Relaxed structures from a DFT study of these cases:
- a 2-atom Pt cluster on bare Ge(100), with buckled dimers (p(2×2))
- a single Pt adatom on bare Ge(100), with buckled dimers (p(2×2))
- a 3-atom Pt cluster on bare Ge(100), with buckled dimers (p(2×2))

They can include metastable forms and reference structures, such as a clean host or a free molecule. Learned potentials proposed many of the starting structures, and made any amorphous part.

A slab (Ge56H16Pt), relaxed in r2SCAN+rVV10 with the first 32 atoms held:
73
Lattice="11.3135 0 0 0 11.3135 0 0 0 28.2" pbc="T T F"
H 3.683 0.842 2.007
H 9.322 0.855 2
H 4.815 1.974 2.007
H 10.459 1.992 2
H 0.855 3.665 2
H 6.499 3.683 2.007
H 1.992 4.802 2
H 7.63 4.815 2.007
H 3.665 6.512 2
H 9.34 6.499 2.007
H 4.802 7.648 2
H 10.472 7.63 2.007
H 0.842 9.34 2.007
H 6.512 9.322 2
H 1.974 10.472 2.007
H 7.648 10.459 2
Ge 2.828 0 2.938
Ge 8.485 0 2.938
Ge 0 2.828 2.938
Ge 5.657 2.828 2.938
Ge 2.828 5.657 2.938
Ge 8.485 5.657 2.938
Ge 0 8.485 2.938
Ge 5.657 8.485 2.938
Ge 1.414 1.414 4.352
Ge 7.071 1.414 4.352
Ge 4.243 4.242 4.352
Ge 9.899 4.242 4.352
Ge 1.414 7.071 4.352
Ge 7.071 7.071 4.352
Ge 4.243 9.899 4.352
Ge 9.899 9.899 4.352
Ge 8.473 8.496 5.746
Ge 11.279 0.024 5.756
Ge 8.506 2.801 5.759
Ge 2.795 2.86 5.769
Ge 0.018 5.639 5.764
Ge 5.633 5.69 5.757
Ge 2.856 8.466 5.758
Ge 5.67 11.299 5.762
Ge 4.233 1.422 7.105
Ge 7.07 4.245 7.075
Ge 9.893 7.077 7.101
Ge 1.411 9.902 7.073
Ge 7.079 9.893 7.216
Ge 9.896 1.419 7.262
Ge 1.402 4.255 7.271
Ge 4.237 7.075 7.261
Ge 5.664 2.843 8.469
Ge 8.495 5.629 8.475
Ge 0.025 8.48 8.473
Ge 2.813 11.303 8.47
Ge 11.299 2.831 8.729
Ge 2.826 5.673 8.727
Ge 5.695 8.46 8.727
Ge 8.506 11.278 8.725
Pt 6.283 10.677 9.98
Ge 1.535 1.429 10.061
Ge 7.098 1.699 10.094
Ge 4.233 4.128 10.056
Ge 9.751 4.206 10.089
Ge 7.24 7.076 10.059
Ge 1.432 7.208 10.081
Ge 9.895 9.737 10.057
Ge 3.943 9.857 10.099
Ge 10.597 6.36 10.838
Ge 6.377 4.958 10.886
Ge 0.7 10.597 10.886
Ge 4.789 0.838 11.072
Ge 3.108 2.556 11.696
Ge 8.916 8.058 11.669
Ge 8.079 3.287 11.754
Ge 2.353 8.876 11.754

A slab (Ge56H16Pt), relaxed in PBEsol with the first 32 atoms held:
73
Lattice="11.3135 0 0 0 11.3135 0 0 0 28.2" pbc="T T F"
H 3.683 0.842 2.007
H 9.322 0.855 2
H 4.815 1.974 2.007
H 10.459 1.992 2
H 0.855 3.665 2
H 6.499 3.683 2.007
H 1.992 4.802 2
H 7.63 4.815 2.007
H 3.665 6.512 2
H 9.34 6.499 2.007
H 4.802 7.648 2
H 10.472 7.63 2.007
H 0.842 9.34 2.007
H 6.512 9.322 2
H 1.974 10.472 2.007
H 7.648 10.459 2
Ge 2.828 0 2.938
Ge 8.485 0 2.938
Ge 0 2.828 2.938
Ge 5.657 2.828 2.938
Ge 2.828 5.657 2.938
Ge 8.485 5.657 2.938
Ge 0 8.485 2.938
Ge 5.657 8.485 2.938
Ge 1.414 1.414 4.352
Ge 7.071 1.414 4.352
Ge 4.243 4.242 4.352
Ge 9.899 4.242 4.352
Ge 1.414 7.071 4.352
Ge 7.071 7.071 4.352
Ge 4.243 9.899 4.352
Ge 9.899 9.899 4.352
Ge 11.286 0.014 5.752
Ge 8.493 2.805 5.767
Ge 2.805 2.861 5.785
Ge 0.013 5.646 5.776
Ge 5.637 5.68 5.752
Ge 2.844 8.468 5.77
Ge 8.479 8.503 5.78
Ge 5.666 11.306 5.765
Ge 4.244 1.418 7.132
Ge 7.072 4.259 7.099
Ge 9.902 7.077 7.143
Ge 1.397 9.901 7.098
Ge 9.909 1.422 7.242
Ge 4.224 7.042 7.244
Ge 7.034 9.891 7.25
Ge 1.392 4.252 7.279
Ge 5.663 2.86 8.503
Ge 8.494 5.635 8.509
Ge 0.044 8.471 8.53
Ge 2.81 11.302 8.477
Ge 5.658 8.409 8.749
Ge 11.302 2.823 8.751
Ge 2.816 5.667 8.764
Ge 8.57 11.265 8.75
Pt 6.231 10.773 9.787
Ge 7.285 1.778 10.037
Ge 3.978 9.812 10.022
Ge 1.531 1.389 10.064
Ge 4.198 4.098 10.126
Ge 9.802 4.26 10.098
Ge 7.219 7.055 10.09
Ge 9.885 9.7 10.124
Ge 1.526 7.271 10.156
Ge 10.631 6.443 10.815
Ge 6.379 4.91 10.864
Ge 0.725 10.545 10.87
Ge 5.009 1.094 10.996
Ge 3.107 2.472 11.749
Ge 8.892 8.025 11.728
Ge 8.122 3.343 11.811
Ge 2.449 8.966 11.822

A slab (Ge56H16Pt), relaxed in rev-vdW-DF2 with the first 32 atoms held:
73
Lattice="11.3135 0 0 0 11.3135 0 0 0 28.2" pbc="T T F"
H 3.683 0.842 2.007
H 9.322 0.855 2
H 4.815 1.974 2.007
H 10.459 1.992 2
H 0.855 3.665 2
H 6.499 3.683 2.007
H 1.992 4.802 2
H 7.63 4.815 2.007
H 3.665 6.512 2
H 9.34 6.499 2.007
H 4.802 7.648 2
H 10.472 7.63 2.007
H 0.842 9.34 2.007
H 6.512 9.322 2
H 1.974 10.472 2.007
H 7.648 10.459 2
Ge 2.828 0 2.938
Ge 8.485 0 2.938
Ge 0 2.828 2.938
Ge 5.657 2.828 2.938
Ge 2.828 5.657 2.938
Ge 8.485 5.657 2.938
Ge 0 8.485 2.938
Ge 5.657 8.485 2.938
Ge 1.414 1.414 4.352
Ge 7.071 1.414 4.352
Ge 4.243 4.242 4.352
Ge 9.899 4.242 4.352
Ge 1.414 7.071 4.352
Ge 7.071 7.071 4.352
Ge 4.243 9.899 4.352
Ge 9.899 9.899 4.352
Ge 11.277 0.025 5.786
Ge 2.807 2.847 5.817
Ge 8.489 2.818 5.808
Ge 0.011 5.645 5.802
Ge 5.634 5.693 5.786
Ge 2.841 8.483 5.806
Ge 8.487 8.479 5.794
Ge 5.667 11.302 5.793
Ge 4.247 1.406 7.204
Ge 7.054 4.269 7.171
Ge 9.905 7.064 7.212
Ge 1.386 9.915 7.167
Ge 9.9 1.427 7.314
Ge 1.401 4.258 7.326
Ge 4.231 7.073 7.313
Ge 7.083 9.896 7.267
Ge 2.793 -0.001 8.594
Ge 5.653 2.86 8.591
Ge 8.49 5.627 8.622
Ge 0.025 8.482 8.615
Ge 11.296 2.841 8.844
Ge 2.819 5.676 8.839
Ge 5.703 8.457 8.837
Ge 8.51 11.275 8.836
Pt 6.203 10.759 10.044
Ge 1.535 1.443 10.224
Ge 7.181 1.736 10.169
Ge 4.232 4.136 10.21
Ge 7.246 7.096 10.224
Ge 1.442 7.211 10.242
Ge 9.887 9.739 10.215
Ge 3.9 9.763 10.172
Ge 9.737 4.184 10.258
Ge 10.566 6.382 11.02
Ge 6.38 4.966 11.071
Ge 0.701 10.603 11.069
Ge 4.724 0.845 11.264
Ge 3.078 2.603 11.932
Ge 8.888 8.098 11.908
Ge 8.049 3.255 12.006
Ge 2.373 8.894 12.002

A slab (Ge56H16Pt2), relaxed in r2SCAN+rVV10 with the first 32 atoms held:
74
Lattice="11.3135 0 0 0 11.3135 0 0 0 28.2" pbc="T T F"
H 3.683 0.842 2.007
H 9.322 0.855 2
H 4.815 1.974 2.007
H 10.459 1.992 2
H 0.855 3.665 2
H 6.499 3.683 2.007
H 1.992 4.802 2
H 7.63 4.815 2.007
H 3.665 6.512 2
H 9.34 6.499 2.007
H 4.802 7.648 2
H 10.472 7.63 2.007
H 0.842 9.34 2.007
H 6.512 9.322 2
H 1.974 10.472 2.007
H 7.648 10.459 2
Ge 2.828 0 2.938
Ge 8.485 0 2.938
Ge 0 2.828 2.938
Ge 5.657 2.828 2.938
Ge 2.828 5.657 2.938
Ge 8.485 5.657 2.938
Ge 0 8.485 2.938
Ge 5.657 8.485 2.938
Ge 1.414 1.414 4.352
Ge 7.071 1.414 4.352
Ge 4.243 4.242 4.352
Ge 9.899 4.242 4.352
Ge 1.414 7.071 4.352
Ge 7.071 7.071 4.352
Ge 4.243 9.899 4.352
Ge 9.899 9.899 4.352
Ge 5.668 0.014 5.745
Ge 8.481 8.504 5.75
Ge 11.301 0.011 5.78
Ge 2.802 2.844 5.779
Ge 8.523 2.787 5.751
Ge 0.018 5.635 5.772
Ge 5.627 5.68 5.755
Ge 2.837 8.457 5.754
Ge 7.035 4.181 7.05
Ge 4.202 1.37 7.136
Ge 9.895 7.069 7.125
Ge 1.4 9.852 7.129
Ge 4.212 7.065 7.24
Ge 7.132 9.979 7.167
Ge 9.926 1.434 7.271
Ge 1.398 4.239 7.269
Ge 8.432 5.595 8.422
Ge 5.561 2.894 8.489
Ge 5.679 8.585 8.522
Ge 2.776 11.271 8.543
Ge 11.228 8.521 8.569
Ge 8.525 0.028 8.729
Ge 2.812 5.633 8.735
Ge 0.056 2.783 8.782
Ge 7.083 7.089 9.819
Ge 7.07 1.569 10.031
Ge 4.229 4.176 10.136
Ge 9.83 4.303 10.076
Ge 1.433 7.199 10.08
Ge 4.309 9.916 10.053
Ge 1.51 1.277 10.165
Ge 10.075 10.013 10.166
Ge 4.908 0.831 10.866
Ge 10.56 6.474 10.923
Ge 7.622 3.743 11.054
Pt 5.998 5.483 11.281
Ge 8.751 8.191 11.317
Pt 4.495 7.755 11.411
Ge 2.371 9.016 11.496
Ge 3.208 2.446 11.697
Ge 0.501 10.923 11.829
Ge 6.546 7.407 12.678

A slab (Ge56H16Pt2), relaxed in PBEsol with the first 32 atoms held:
74
Lattice="11.3135 0 0 0 11.3135 0 0 0 28.2" pbc="T T F"
H 3.683 0.842 2.007
H 9.322 0.855 2
H 4.815 1.974 2.007
H 10.459 1.992 2
H 0.855 3.665 2
H 6.499 3.683 2.007
H 1.992 4.802 2
H 7.63 4.815 2.007
H 3.665 6.512 2
H 9.34 6.499 2.007
H 4.802 7.648 2
H 10.472 7.63 2.007
H 0.842 9.34 2.007
H 6.512 9.322 2
H 1.974 10.472 2.007
H 7.648 10.459 2
Ge 2.828 0 2.938
Ge 8.485 0 2.938
Ge 0 2.828 2.938
Ge 5.657 2.828 2.938
Ge 2.828 5.657 2.938
Ge 8.485 5.657 2.938
Ge 0 8.485 2.938
Ge 5.657 8.485 2.938
Ge 1.414 1.414 4.352
Ge 7.071 1.414 4.352
Ge 4.243 4.242 4.352
Ge 9.899 4.242 4.352
Ge 1.414 7.071 4.352
Ge 7.071 7.071 4.352
Ge 4.243 9.899 4.352
Ge 9.899 9.899 4.352
Ge 5.664 0.018 5.752
Ge 11.304 0.006 5.786
Ge 2.806 2.84 5.787
Ge 8.524 2.784 5.758
Ge 0.019 5.636 5.778
Ge 5.628 5.678 5.76
Ge 2.839 8.454 5.762
Ge 8.482 8.505 5.757
Ge 7.015 4.163 7.065
Ge 9.883 7.058 7.141
Ge 1.384 9.831 7.146
Ge 4.189 1.354 7.161
Ge 4.218 7.063 7.25
Ge 7.136 9.989 7.173
Ge 9.932 1.435 7.276
Ge 1.403 4.243 7.275
Ge 8.417 5.575 8.443
Ge 5.538 2.886 8.533
Ge 5.683 8.591 8.533
Ge 11.212 8.501 8.613
Ge 2.763 11.243 8.571
Ge 8.533 0.032 8.744
Ge 2.825 5.631 8.749
Ge 0.065 2.783 8.787
Ge 7.123 7.129 9.84
Ge 7.12 1.608 10.064
Ge 9.869 4.329 10.088
Ge 1.509 7.233 10.117
Ge 4.352 9.958 10.067
Ge 1.513 1.284 10.181
Ge 4.224 4.189 10.187
Ge 10.083 10.03 10.199
Ge 4.922 0.902 10.848
Ge 10.58 6.548 10.86
Ge 7.634 3.824 11.042
Pt 5.984 5.535 11.275
Pt 4.492 7.796 11.38
Ge 8.754 8.218 11.383
Ge 2.394 9.072 11.539
Ge 3.192 2.454 11.734
Ge 0.507 10.946 11.86
Ge 6.502 7.429 12.723

A slab (Ge56H16Pt2), relaxed in rev-vdW-DF2 with the first 32 atoms held:
74
Lattice="11.3135 0 0 0 11.3135 0 0 0 28.2" pbc="T T F"
H 3.683 0.842 2.007
H 9.322 0.855 2
H 4.815 1.974 2.007
H 10.459 1.992 2
H 0.855 3.665 2
H 6.499 3.683 2.007
H 1.992 4.802 2
H 7.63 4.815 2.007
H 3.665 6.512 2
H 9.34 6.499 2.007
H 4.802 7.648 2
H 10.472 7.63 2.007
H 0.842 9.34 2.007
H 6.512 9.322 2
H 1.974 10.472 2.007
H 7.648 10.459 2
Ge 2.828 0 2.938
Ge 8.485 0 2.938
Ge 0 2.828 2.938
Ge 5.657 2.828 2.938
Ge 2.828 5.657 2.938
Ge 8.485 5.657 2.938
Ge 0 8.485 2.938
Ge 5.657 8.485 2.938
Ge 1.414 1.414 4.352
Ge 7.071 1.414 4.352
Ge 4.243 4.242 4.352
Ge 9.899 4.242 4.352
Ge 1.414 7.071 4.352
Ge 7.071 7.071 4.352
Ge 4.243 9.899 4.352
Ge 9.899 9.899 4.352
Ge 5.662 0.018 5.781
Ge 11.304 0.006 5.816
Ge 2.809 2.84 5.816
Ge 8.522 2.786 5.79
Ge 0.013 5.641 5.808
Ge 5.629 5.678 5.793
Ge 2.839 8.457 5.794
Ge 8.483 8.501 5.789
Ge 7.023 4.172 7.133
Ge 4.195 1.36 7.219
Ge 9.889 7.067 7.212
Ge 1.393 9.842 7.21
Ge 7.124 9.977 7.226
Ge 9.929 1.432 7.333
Ge 1.406 4.25 7.32
Ge 4.224 7.069 7.309
Ge 8.415 5.589 8.546
Ge 5.551 2.885 8.621
Ge 5.678 8.595 8.639
Ge 11.224 8.511 8.704
Ge 2.77 11.258 8.666
Ge 8.524 0.013 8.816
Ge 2.818 5.644 8.828
Ge 0.066 2.792 8.857
Ge 7.112 7.128 9.989
Ge 7.086 1.546 10.178
Ge 9.869 4.313 10.2
Ge 1.506 7.241 10.24
Ge 4.281 9.897 10.211
Ge 1.505 1.306 10.293
Ge 4.201 4.176 10.286
Ge 10.055 10.015 10.314
Ge 4.89 0.833 11.042
Ge 10.588 6.519 11.063
Ge 7.647 3.742 11.201
Pt 5.998 5.484 11.43
Pt 4.459 7.739 11.598
Ge 8.731 8.21 11.602
Ge 2.356 9.025 11.811
Ge 3.171 2.479 11.922
Ge 0.445 10.991 12.009
Ge 6.422 7.359 12.974

A slab (Ge56H16Pt3), relaxed in r2SCAN+rVV10 with the first 32 atoms held:
75
Lattice="11.3135 0 0 0 11.3135 0 0 0 28.2" pbc="T T F"
H 3.683 0.842 2.007
H 9.322 0.855 2
H 4.815 1.974 2.007
H 10.459 1.992 2
H 0.855 3.665 2
H 6.499 3.683 2.007
H 1.992 4.802 2
H 7.63 4.815 2.007
H 3.665 6.512 2
H 9.34 6.499 2.007
H 4.802 7.648 2
H 10.472 7.63 2.007
H 0.842 9.34 2.007
H 6.512 9.322 2
H 1.974 10.472 2.007
H 7.648 10.459 2
Ge 2.828 0 2.938
Ge 8.485 0 2.938
Ge 0 2.828 2.938
Ge 5.657 2.828 2.938
Ge 2.828 5.657 2.938
Ge 8.485 5.657 2.938
Ge 0 8.485 2.938
Ge 5.657 8.485 2.938
Ge 1.414 1.414 4.352
Ge 7.071 1.414 4.352
Ge 4.243 4.242 4.352
Ge 9.899 4.242 4.352
Ge 1.414 7.071 4.352
Ge 7.071 7.071 4.352
Ge 4.243 9.899 4.352
Ge 9.899 9.899 4.352
Ge 5.664 5.658 5.743
Ge 2.843 8.469 5.743
Ge 11.299 0.016 5.785
Ge 2.82 2.815 5.758
Ge 8.499 2.81 5.792
Ge 11.307 5.651 5.755
Ge 8.486 8.499 5.775
Ge 5.673 11.311 5.761
Ge 1.41 9.865 7.118
Ge 4.216 1.378 7.153
Ge 1.333 4.168 7.194
Ge 7.05 4.239 7.151
Ge 9.893 7.047 7.164
Ge 4.318 7.123 7.184
Ge 7.088 9.931 7.21
Ge 9.906 1.428 7.286
Ge 2.838 5.609 8.41
Ge 11.293 8.506 8.542
Ge 2.791 11.264 8.53
Ge 5.508 2.923 8.551
Ge 8.393 5.709 8.569
Ge 8.476 0.021 8.721
Ge 5.729 8.527 8.659
Ge 0.001 2.823 8.801
Ge 4.208 9.861 10.023
Ge 1.524 1.334 10.101
Ge 7.039 1.557 10.071
Ge 7.134 7.133 10.131
Ge 9.872 9.787 10.082
Ge 9.77 4.293 10.185
Ge 1.149 7.273 10.401
Ge 4.185 3.875 10.469
Pt 3.252 6.129 10.635
Ge 4.922 0.677 10.887
Ge 7.54 3.779 11.051
Ge 10.263 6.518 11.085
Pt 5.814 5.457 11.293
Ge 0.447 10.822 11.284
Pt 2.691 8.729 11.546
Ge 8.653 8.299 11.699
Ge 3.134 2.127 11.854
Ge 4.67 7.443 12.247
Ge 1.673 10.074 13.205

A slab (Ge56H16Pt3), relaxed in r2SCAN+rVV10 with the first 32 atoms held:
75
Lattice="11.3135 0 0 0 11.3135 0 0 0 28.2" pbc="T T F"
H 3.683 0.842 2.007
H 9.322 0.855 2
H 4.815 1.974 2.007
H 10.459 1.992 2
H 0.855 3.665 2
H 6.499 3.683 2.007
H 1.992 4.802 2
H 7.63 4.815 2.007
H 3.665 6.512 2
H 9.34 6.499 2.007
H 4.802 7.648 2
H 10.472 7.63 2.007
H 0.842 9.34 2.007
H 6.512 9.322 2
H 1.974 10.472 2.007
H 7.648 10.459 2
Ge 2.828 0 2.938
Ge 8.485 0 2.938
Ge 0 2.828 2.938
Ge 5.657 2.828 2.938
Ge 2.828 5.657 2.938
Ge 8.485 5.657 2.938
Ge 0 8.485 2.938
Ge 5.657 8.485 2.938
Ge 1.414 1.414 4.352
Ge 7.071 1.414 4.352
Ge 4.243 4.242 4.352
Ge 9.899 4.242 4.352
Ge 1.414 7.071 4.352
Ge 7.071 7.071 4.352
Ge 4.243 9.899 4.352
Ge 9.899 9.899 4.352
Ge 5.691 5.652 5.743
Ge 5.65 0.016 5.782
Ge 11.308 0.013 5.77
Ge 2.791 2.833 5.757
Ge 8.508 2.816 5.779
Ge 11.311 5.636 5.755
Ge 2.865 8.446 5.756
Ge 8.442 8.528 5.772
Ge 4.253 1.488 7.15
Ge 9.885 7.083 7.091
Ge 1.471 9.919 7.099
Ge 9.911 1.419 7.244
Ge 1.323 4.166 7.207
Ge 7.13 4.286 7.16
Ge 4.316 7.049 7.18
Ge 7.045 9.932 7.255
Ge 0.015 8.508 8.44
Ge 2.866 0.002 8.544
Ge 2.906 5.539 8.472
Ge 5.703 2.901 8.565
Ge 8.589 5.678 8.586
Ge 8.443 0.073 8.694
Ge 5.651 8.497 8.694
Ge 11.256 2.783 8.797
Ge 1.308 6.839 9.735
Ge 3.97 3.975 10.025
Ge 7.115 7.045 10.036
Ge 9.871 9.823 9.963
Ge 1.48 1.323 10.118
Ge 7.032 1.553 10.136
Ge 4.074 9.728 10.146
Ge 9.695 4.166 10.201
Ge 4.874 0.602 10.829
Pt 3.864 6.308 11.001
Ge 0.717 10.438 11.021
Ge 6.027 5.122 11.125
Pt 2.257 8.559 11.245
Ge 0.12 5.526 11.388
Ge 8.952 8.031 11.38
Ge 3.18 2.293 11.693
Ge 7.864 3.318 11.779
Pt 11.136 7.816 12.191
Ge 2.124 6.543 12.758

A slab (Ge56H16Pt3), relaxed in r2SCAN+rVV10 with the first 32 atoms held:
75
Lattice="11.3135 0 0 0 11.3135 0 0 0 28.2" pbc="T T F"
H 3.683 0.842 2.007
H 9.322 0.855 2
H 4.815 1.974 2.007
H 10.459 1.992 2
H 0.855 3.665 2
H 6.499 3.683 2.007
H 1.992 4.802 2
H 7.63 4.815 2.007
H 3.665 6.512 2
H 9.34 6.499 2.007
H 4.802 7.648 2
H 10.472 7.63 2.007
H 0.842 9.34 2.007
H 6.512 9.322 2
H 1.974 10.472 2.007
H 7.648 10.459 2
Ge 2.828 0 2.938
Ge 8.485 0 2.938
Ge 0 2.828 2.938
Ge 5.657 2.828 2.938
Ge 2.828 5.657 2.938
Ge 8.485 5.657 2.938
Ge 0 8.485 2.938
Ge 5.657 8.485 2.938
Ge 1.414 1.414 4.352
Ge 7.071 1.414 4.352
Ge 4.243 4.242 4.352
Ge 9.899 4.242 4.352
Ge 1.414 7.071 4.352
Ge 7.071 7.071 4.352
Ge 4.243 9.899 4.352
Ge 9.899 9.899 4.352
Ge 5.654 5.661 5.739
Ge 5.648 0.03 5.756
Ge 8.536 2.756 5.761
Ge 2.784 2.865 5.786
Ge 0.024 5.65 5.768
Ge 2.832 8.463 5.752
Ge 8.467 8.515 5.761
Ge 0 11.307 5.792
Ge 4.19 1.428 7.144
Ge 7.058 4.179 7.052
Ge 9.903 7.07 7.108
Ge 4.263 7.083 7.186
Ge 1.415 9.854 7.157
Ge 7.067 9.96 7.182
Ge 9.925 1.386 7.295
Ge 1.363 4.243 7.308
Ge 8.562 5.499 8.401
Ge 5.621 2.862 8.511
Ge 5.662 8.544 8.575
Ge 11.286 8.46 8.581
Ge 2.826 11.259 8.552
Ge 2.917 5.632 8.65
Ge 8.46 11.303 8.731
Ge 0 2.796 8.809
Ge 7.289 7.101 9.672
Ge 1.54 1.363 10.124
Ge 7.112 1.591 10.08
Ge 9.666 4.115 10.148
Ge 4.218 9.854 10.113
Ge 4.183 4.061 10.222
Ge 9.809 9.775 10.165
Ge 1.202 7.171 10.392
Ge 4.993 0.702 10.818
Pt 3.58 6.51 10.854
Ge 6.321 4.96 11.049
Ge 10.313 6.308 11.012
Ge 0.674 10.578 11.093
Pt 2.379 8.943 11.448
Ge 8.571 8.044 11.611
Ge 3.256 2.291 11.745
Ge 8.029 3.174 11.782
Pt 6.078 7.215 11.817
Ge 4.138 8.155 12.857

A slab (Ge56H16Pt3, net moment 1 μB), relaxed in r2SCAN+rVV10 with the first 32 atoms held:
75
Lattice="11.3135 0 0 0 11.3135 0 0 0 28.2" pbc="T T F"
H 3.683 0.842 2.007
H 9.322 0.855 2
H 4.815 1.974 2.007
H 10.459 1.992 2
H 0.855 3.665 2
H 6.499 3.683 2.007
H 1.992 4.802 2
H 7.63 4.815 2.007
H 3.665 6.512 2
H 9.34 6.499 2.007
H 4.802 7.648 2
H 10.472 7.63 2.007
H 0.842 9.34 2.007
H 6.512 9.322 2
H 1.974 10.472 2.007
H 7.648 10.459 2
Ge 2.828 0 2.938
Ge 8.485 0 2.938
Ge 0 2.828 2.938
Ge 5.657 2.828 2.938
Ge 2.828 5.657 2.938
Ge 8.485 5.657 2.938
Ge 0 8.485 2.938
Ge 5.657 8.485 2.938
Ge 1.414 1.414 4.352
Ge 7.071 1.414 4.352
Ge 4.243 4.242 4.352
Ge 9.899 4.242 4.352
Ge 1.414 7.071 4.352
Ge 7.071 7.071 4.352
Ge 4.243 9.899 4.352
Ge 9.899 9.899 4.352
Ge 5.664 5.661 5.739
Ge 11.305 5.653 5.748
Ge 2.84 8.475 5.74
Ge 11.294 0.022 5.779
Ge 2.81 2.817 5.753
Ge 8.508 2.801 5.786
Ge 8.474 8.517 5.772
Ge 5.672 11.306 5.761
Ge 4.221 1.392 7.137
Ge 7.067 4.241 7.132
Ge 9.889 7.061 7.137
Ge 1.421 9.889 7.113
Ge 1.321 4.162 7.195
Ge 4.306 7.118 7.173
Ge 7.085 9.939 7.237
Ge 9.904 1.415 7.298
Ge 2.83 5.608 8.4
Ge 5.565 2.891 8.508
Ge 8.429 5.695 8.536
Ge 11.287 8.527 8.504
Ge 2.806 11.279 8.532
Ge 5.702 8.519 8.675
Ge 8.466 0.034 8.759
Ge 11.295 2.82 8.817
Ge 1.546 1.351 10.111
Ge 7.034 1.601 10.096
Ge 7.134 7.08 10.086
Ge 9.864 9.765 10.074
Ge 4.186 9.864 10.057
Ge 9.711 4.277 10.16
Ge 4.242 3.933 10.326
Ge 1.16 7.283 10.325
Pt 3.281 6.169 10.621
Ge 4.942 0.691 10.915
Ge 10.3 6.472 11.055
Ge 7.574 3.735 11.337
Ge 0.486 10.769 11.325
Pt 5.83 5.462 11.356
Pt 2.651 8.725 11.577
Ge 8.677 8.219 11.734
Ge 3.197 2.22 11.84
Ge 4.593 7.43 12.332
Ge 1.573 9.944 13.293

A slab (Ge56H16Pt3, net moment 0.9 μB), relaxed in PBEsol with the first 32 atoms held:
75
Lattice="11.3135 0 0 0 11.3135 0 0 0 28.2" pbc="T T F"
H 3.683 0.842 2.007
H 9.322 0.855 2
H 4.815 1.974 2.007
H 10.459 1.992 2
H 0.855 3.665 2
H 6.499 3.683 2.007
H 1.992 4.802 2
H 7.63 4.815 2.007
H 3.665 6.512 2
H 9.34 6.499 2.007
H 4.802 7.648 2
H 10.472 7.63 2.007
H 0.842 9.34 2.007
H 6.512 9.322 2
H 1.974 10.472 2.007
H 7.648 10.459 2
Ge 2.828 0 2.938
Ge 8.485 0 2.938
Ge 0 2.828 2.938
Ge 5.657 2.828 2.938
Ge 2.828 5.657 2.938
Ge 8.485 5.657 2.938
Ge 0 8.485 2.938
Ge 5.657 8.485 2.938
Ge 1.414 1.414 4.352
Ge 7.071 1.414 4.352
Ge 4.243 4.242 4.352
Ge 9.899 4.242 4.352
Ge 1.414 7.071 4.352
Ge 7.071 7.071 4.352
Ge 4.243 9.899 4.352
Ge 9.899 9.899 4.352
Ge 5.663 5.66 5.744
Ge 2.84 8.471 5.744
Ge 11.29 0.023 5.779
Ge 2.816 2.816 5.761
Ge 8.505 2.8 5.793
Ge 11.311 5.649 5.754
Ge 8.478 8.513 5.777
Ge 5.678 11.305 5.767
Ge 7.062 4.241 7.148
Ge 1.415 9.889 7.114
Ge 4.231 1.393 7.152
Ge 1.323 4.155 7.209
Ge 4.299 7.109 7.185
Ge 9.892 7.054 7.151
Ge 7.088 9.932 7.248
Ge 9.896 1.409 7.306
Ge 2.837 5.597 8.433
Ge 5.541 2.917 8.545
Ge 11.291 8.524 8.524
Ge 2.81 11.273 8.534
Ge 8.423 5.697 8.561
Ge 5.698 8.511 8.681
Ge 8.473 0.021 8.783
Ge 11.297 2.803 8.822
Ge 1.545 1.332 10.116
Ge 7.032 1.597 10.118
Ge 7.135 7.096 10.113
Ge 9.869 9.744 10.119
Ge 4.183 9.858 10.063
Ge 9.736 4.28 10.177
Ge 4.217 3.937 10.395
Ge 1.178 7.309 10.36
Pt 3.305 6.202 10.651
Ge 4.91 0.713 10.907
Ge 10.291 6.498 11.055
Ge 7.549 3.782 11.271
Pt 5.827 5.484 11.391
Ge 0.538 10.723 11.364
Pt 2.671 8.747 11.621
Ge 8.657 8.217 11.784
Ge 3.151 2.195 11.881
Ge 4.633 7.48 12.349
Ge 1.719 10.064 13.356

A slab (Ge56H16Pt3, net moment 1 μB), relaxed in rev-vdW-DF2 with the first 32 atoms held:
75
Lattice="11.3135 0 0 0 11.3135 0 0 0 28.2" pbc="T T F"
H 3.683 0.842 2.007
H 9.322 0.855 2
H 4.815 1.974 2.007
H 10.459 1.992 2
H 0.855 3.665 2
H 6.499 3.683 2.007
H 1.992 4.802 2
H 7.63 4.815 2.007
H 3.665 6.512 2
H 9.34 6.499 2.007
H 4.802 7.648 2
H 10.472 7.63 2.007
H 0.842 9.34 2.007
H 6.512 9.322 2
H 1.974 10.472 2.007
H 7.648 10.459 2
Ge 2.828 0 2.938
Ge 8.485 0 2.938
Ge 0 2.828 2.938
Ge 5.657 2.828 2.938
Ge 2.828 5.657 2.938
Ge 8.485 5.657 2.938
Ge 0 8.485 2.938
Ge 5.657 8.485 2.938
Ge 1.414 1.414 4.352
Ge 7.071 1.414 4.352
Ge 4.243 4.242 4.352
Ge 9.899 4.242 4.352
Ge 1.414 7.071 4.352
Ge 7.071 7.071 4.352
Ge 4.243 9.899 4.352
Ge 9.899 9.899 4.352
Ge 11.291 0.025 5.809
Ge 2.816 2.816 5.794
Ge 8.51 2.8 5.822
Ge 5.664 5.66 5.777
Ge 11.309 5.65 5.782
Ge 2.839 8.474 5.778
Ge 8.476 8.511 5.809
Ge 5.672 11.306 5.794
Ge 4.226 1.386 7.216
Ge 7.071 4.243 7.209
Ge 9.888 7.048 7.211
Ge 4.302 7.114 7.245
Ge 1.419 9.898 7.181
Ge 1.324 4.165 7.267
Ge 7.077 9.931 7.301
Ge 9.904 1.414 7.362
Ge 2.832 5.616 8.524
Ge 5.557 2.904 8.62
Ge 11.283 8.531 8.601
Ge 2.806 11.276 8.649
Ge 8.434 5.687 8.662
Ge 8.461 0.027 8.846
Ge 5.698 8.51 8.775
Ge 11.302 2.816 8.911
Ge 7.039 1.593 10.232
Ge 7.132 7.081 10.234
Ge 4.17 9.838 10.2
Ge 9.843 9.754 10.214
Ge 1.549 1.362 10.253
Ge 9.731 4.26 10.309
Ge 4.234 3.931 10.487
Ge 1.158 7.309 10.462
Pt 3.294 6.195 10.775
Ge 4.922 0.686 11.086
Ge 10.286 6.488 11.235
Ge 7.577 3.736 11.518
Ge 0.468 10.784 11.516
Pt 5.835 5.468 11.552
Pt 2.627 8.752 11.785
Ge 8.626 8.252 11.944
Ge 3.161 2.24 12.056
Ge 4.587 7.448 12.541
Ge 1.56 9.979 13.539
